Relaxed structures: Ag2IrF6

One point defect at a time was put into Ag2IrF6: F vacancy; Ag vacancy; O interstitial. The perfect cell has 27 atoms. Its lattice was held, and the atoms relaxed.

A neutral F vacancy in Ag2IrF6 (P-31m), 27-atom cell, spin-polarized, relaxed in r2SCAN:
26
Lattice="-2.786 -4.8256 -4.9191 5.5721 0 -4.9191 2.786 -4.8256 4.9191" pbc="T T T"
Ir 2.86 -4.826 -7.475
F 3.715 -6.227 -6.377
F 3.715 -3.425 -6.377
F 1.349 -4.826 -6.239
Ag 5.579 -6.363 -4.818
Ag -0.069 -6.264 -4.822
Ag -0.069 -3.387 -4.822
Ag 5.579 -3.288 -4.818
F 4.78 -8.264 -3.656
F 4.78 -1.387 -3.656
F 1.881 -6.219 -3.617
F 1.881 -3.432 -3.617
F 4.333 -4.826 -3.419
Ir 2.654 -4.826 -2.442
F 0.951 -4.826 -1.498
F 6.819 -4.826 -1.382
F 3.411 -6.216 -1.272
F 3.411 -3.435 -1.272
F 0.887 -8.279 -1.247
F 0.887 -1.372 -1.247
Ag 5.526 -6.441 -0.13
Ag 5.526 -3.21 -0.13
F 2.083 -6.198 1.324
F 2.083 -3.453 1.324
F 4.522 -4.826 1.428
Ir 2.886 -4.826 2.485

A neutral F vacancy in Ag2IrF6 (P-31m), 27-atom cell, spin-polarized, relaxed in PBEsol:
26
Lattice="-2.7278 -4.7248 -5.0857 5.4557 0 -5.0857 2.7278 -4.7248 5.0857" pbc="T T T"
Ir 2.852 -4.725 -7.745
F 3.657 -6.118 -6.625
F 3.657 -3.332 -6.625
F 1.38 -4.725 -6.451
Ag 5.457 -6.22 -5.007
Ag 5.457 -3.229 -5.007
Ag -0.136 -6.096 -4.921
Ag -0.136 -3.354 -4.921
F 4.742 -8.089 -3.787
F 4.742 -1.361 -3.787
F 1.806 -6.09 -3.708
F 1.806 -3.359 -3.708
F 4.246 -4.725 -3.536
Ir 2.58 -4.725 -2.518
F 0.883 -4.725 -1.55
F 6.692 -4.725 -1.388
F 0.906 -8.09 -1.347
F 3.328 -6.083 -1.32
F 3.328 -3.366 -1.32
F 0.906 -1.36 -1.347
Ag 5.4 -6.324 -0.125
Ag 5.4 -3.125 -0.125
F 2.013 -6.066 1.394
F 4.436 -4.725 1.444
F 2.013 -3.384 1.394
Ir 2.835 -4.725 2.57

A neutral Ag vacancy in Ag2IrF6 (P-31m), 27-atom cell, spin-polarized, relaxed in r2SCAN:
{"group": "R32", "cell": {"a": 9.651, "c": 14.757}, "sites": [["Ag", "6c", 0, 0, 0.3341], ["Ag", "9d", 0, 0.6794, 0], ["F", "18f", 0.0914, 0.2414, 0.0904], ["F", "18f", 0.0935, 0.2348, 0.7591], ["F", "18f", 0.0941, 0.5279, 0.0922], ["Ir", "9e", 0, 0.3321, 0.5]]}

A neutral Ag vacancy in Ag2IrF6 (P-31m), 27-atom cell, spin-polarized, relaxed in PBEsol:
{"group": "R32", "cell": {"a": 9.45, "c": 15.257}, "sites": [["Ag", "6c", 0, 0, 0.333], ["Ag", "9d", 0, 0.6799, 0], ["F", "18f", 0.0915, 0.5193, 0.758], ["F", "18f", 0.0918, 0.2334, 0.7604], ["F", "18f", 0.097, 0.5321, 0.093], ["Ir", "9e", 0, 0.3294, 0.5]]}

A neutral O interstitial in Ag2IrF6 (P-31m), 27-atom cell, spin-polarized, relaxed in r2SCAN:
28
Lattice="-2.786 -4.8256 -4.9191 5.5721 0 -4.9191 2.786 -4.8256 4.9191" pbc="T T T"
Ir 2.863 -4.929 -7.29
F 3.834 -3.438 -6.452
F 1.249 -4.758 -6.241
F 3.564 -6.141 -5.968
Ag 5.451 -6.047 -4.568
Ag -0.261 -3.299 -4.541
Ag 2.56 -8.141 -4.418
F 1.602 -2.197 -4.26
F 3.515 -4.121 -3.858
F 4.914 -8.554 -3.676
F 1.826 -6.182 -3.401
F -1.145 -5.125 -3.44
F 4.711 -1.581 -3.272
F 4.297 -6.122 -2.453
Ir 2.756 -4.924 -2.307
Ag 2.475 -1.629 -2.19
F 1.179 -3.759 -2.11
F 6.467 -4.075 -1.455
F 3.651 -3.56 -1.251
F 0.597 -7.765 -1.203
F 0.269 -0.81 -0.836
F 2.107 -5.718 -0.716
Ag 5.939 -6.16 -0.558
Ag 0.093 -3.191 0.015
F 2.07 -3.161 1.238
F 1.726 -5.876 1.796
O 4.264 -4.644 1.916
Ir 2.652 -4.382 2.634
